Relaxed structures: P21/m TaSe3(10-1) on P63/mmc Ru(0001)

2 cells of TaSe3(10-1) on 14 of Ru(0001), with [010] along [5-4-10]; the film is strained by +1.6% and +1.3% in the plane and −1.0% along its normal. The learned potential PET-MAD placed the film on the substrate, for up to three pairs of terminations. DFT then relaxed up to 6 Å on each side of the interface, with the rest of the substrate held and the rest of the film rigid, and the same atoms of each slab alone.

The strained slab of P21/m TaSe3(10-1) alone (48 Se and 16 Ta atoms), relaxed in r2SCAN+rVV10:
64
Lattice="-1.3496 7.0126 0 -12.1462 -2.3375 0 0 0 28" pbc="T T F"
Se -10.397 0.435 6.538
Se -11.072 3.942 6.538
Se -7.899 0.921 6.968
Se -8.574 4.427 6.969
Se -5.338 1.422 7.677
Se -6.013 4.928 7.677
Ta -9.107 -1.132 8.18
Ta -9.782 2.374 8.18
Se -11.798 -1.653 8.591
Se -12.473 1.853 8.591
Se -2.686 1.927 8.695
Se -3.361 5.433 8.695
Ta -4.144 -0.168 9.426
Ta -4.819 3.338 9.426
Se -6.934 -0.704 9.805
Se -7.609 2.803 9.805
Se -9.915 0.528 10.101
Se -10.59 4.035 10.101
Ta -0.562 2.324 10.499
Ta -1.237 5.83 10.499
Se -2.025 0.231 11.249
Se -2.7 3.737 11.249
Se -5.07 1.476 11.318
Se -5.745 4.982 11.318
Ta -7.737 0.963 11.716
Ta -8.412 4.47 11.716
Se -11.498 -1.613 12.24
Se -12.172 1.894 12.24
Se -8.906 -1.109 12.955
Se -9.581 2.398 12.955
Se -6.486 -0.577 13.394
Se -7.161 2.93 13.394
Se -3.734 1.664 14.608
Se -4.409 5.17 14.608
Se -1.327 2.193 15.046
Se -2.002 5.699 15.046
Se -10.867 0.352 15.767
Se -11.541 3.859 15.767
Ta -2.49 0.124 16.293
Ta -3.164 3.63 16.293
Se -5.155 -0.391 16.709
Se -5.83 3.116 16.709
Se -8.196 0.853 16.754
Se -8.87 4.359 16.754
Ta -9.658 -1.241 17.492
Ta -10.332 2.265 17.492
Se -0.302 0.558 17.884
Se -0.977 4.065 17.884
Se -3.287 1.79 18.202
Se -3.962 5.296 18.202
Ta -6.089 1.253 18.593
Ta -6.764 4.76 18.593
Se -7.553 -0.844 19.31
Se -8.228 2.662 19.31
Se -10.578 0.4 19.392
Se -11.252 3.906 19.392
Ta -1.109 2.222 19.79
Ta -1.784 5.728 19.79
Se -4.895 -0.338 20.32
Se -5.57 3.168 20.32
Se -2.289 0.174 21.044
Se -2.964 3.68 21.044
Se -12.004 -1.694 21.487
Se -12.679 1.813 21.487
